Relaxed surfaces of Ag2MgGeSe4 (I-4)

Miller indices refer to the conventional cell with roughly a = 6.1 Å, c = 11.6 Å. A slab's termination, or an adsorbate's site, needn't be the most stable one. Unless it was free, the lattice is the bulk crystal's, which may come from another functional.

A (100) slab (6 Ag, 3 Ge, 3 Mg and 12 Se atoms), relaxed in r2SCAN+rVV10 with the first 12 atoms held:
24
Lattice="5.9969 0 0 0 11.3107 0 0 0 23.198" pbc="T T F"
Se 4.596 1.471 9.951
Se 1.35 4.185 10.001
Se 4.399 7.126 10.249
Se 1.648 9.84 10.198
Ag 0 0 11.599
Ag 2.998 2.828 11.599
Mg 0 5.655 11.599
Ge 2.998 8.483 11.599
Se 1.598 7.126 12.949
Se 4.349 9.84 13
Se 1.401 1.471 13.247
Se 4.646 4.185 13.197
Se 1.163 1.466 7.108
Se 4.905 4.468 7.069
Ge 5.907 2.914 8.405
Ag 3.25 5.269 8.767
Mg 2.568 0.531 8.882
Ag 1.127 7.179 9.393
Ag 4.87 7.179 13.805
Mg 3.429 0.531 14.316
Ag 2.747 5.269 14.431
Ge 0.09 2.914 14.793
Se 4.834 1.466 16.09
Se 1.092 4.468 16.129

A (100) slab (6 Ag, 3 Ge, 3 Mg and 12 Se atoms), relaxed in r2SCAN+rVV10 with the first 14 atoms held:
24
Lattice="5.9969 0 0 0 11.3107 0 0 0 23.198" pbc="T T F"
Se 4.905 4.468 5.819
Se 1.163 1.466 5.858
Ge 5.907 2.914 7.155
Ag 3.25 5.269 7.517
Mg 2.568 0.531 7.632
Ag 1.127 7.179 8.143
Se 4.596 1.471 8.701
Se 1.35 4.185 8.751
Se 1.648 9.84 8.948
Se 4.399 7.126 8.999
Ag 0 0 10.349
Ag 2.998 2.828 10.349
Mg 0 5.655 10.349
Ge 2.998 8.483 10.349
Se 1.529 7.218 11.756
Se 4.415 9.625 11.894
Se 1.345 1.558 11.955
Se 4.713 4.244 11.999
Ag 4.767 6.991 12.64
Mg 3.391 0.465 12.928
Ag 2.583 5.203 13.037
Ge 0.065 2.889 13.608
Se 4.734 1.413 14.769
Se 1.195 4.326 14.944

A (100) slab with H added as an adsorbate (6 Ag, 3 Ge, 1 H, 3 Mg and 12 Se atoms), relaxed in r2SCAN+rVV10 with the first 14 atoms held:
25
Lattice="5.9969 0 0 0 11.3107 0 0 0 23.198" pbc="T T F"
Se 4.905 4.468 5.819
Se 1.163 1.466 5.858
Ge 5.907 2.914 7.155
Ag 3.25 5.269 7.517
Mg 2.568 0.531 7.632
Ag 1.127 7.179 8.143
Se 4.596 1.471 8.701
Se 1.35 4.185 8.751
Se 1.648 9.84 8.948
Se 4.399 7.126 8.999
Ag 0 0 10.349
Ag 2.998 2.828 10.349
Mg 0 5.655 10.349
Ge 2.998 8.483 10.349
Se 1.378 7.311 11.807
Se 4.471 9.661 11.884
Se 1.413 1.451 11.972
Se 4.724 4.298 12.133
Ag 4.685 7.077 12.594
Ag 2.488 5.325 12.929
Mg 3.421 0.349 12.984
Ge 5.982 2.7 13.504
Se 4.578 1.453 14.899
Se 1.407 4.079 14.942
H 2.487 3.051 14.988

A (100) slab with H added as an adsorbate (6 Ag, 3 Ge, 1 H, 3 Mg and 12 Se atoms, net moment 1 μB), relaxed in r2SCAN+rVV10 with the first 14 atoms held:
25
Lattice="5.9969 0 0 0 11.3107 0 0 0 23.198" pbc="T T F"
Se 4.905 4.468 5.819
Se 1.163 1.466 5.858
Ge 5.907 2.914 7.155
Ag 3.25 5.269 7.517
Mg 2.568 0.531 7.632
Ag 1.127 7.179 8.143
Se 4.596 1.471 8.701
Se 1.35 4.185 8.751
Se 1.648 9.84 8.948
Se 4.399 7.126 8.999
Ag 0 0 10.349
Ag 2.998 2.828 10.349
Mg 0 5.655 10.349
Ge 2.998 8.483 10.349
Se 1.739 6.978 11.701
Se 4.613 4.189 11.865
Se 4.448 9.645 11.873
Se 1.397 1.547 11.985
Mg 3.568 0.554 12.866
Ag 5.705 6.974 13.346
Ge 0.056 3.032 13.395
Ag 3.209 5.591 13.616
H 4.328 6.789 14.365
Se 4.797 1.65 14.746
Se 1.005 4.801 14.655
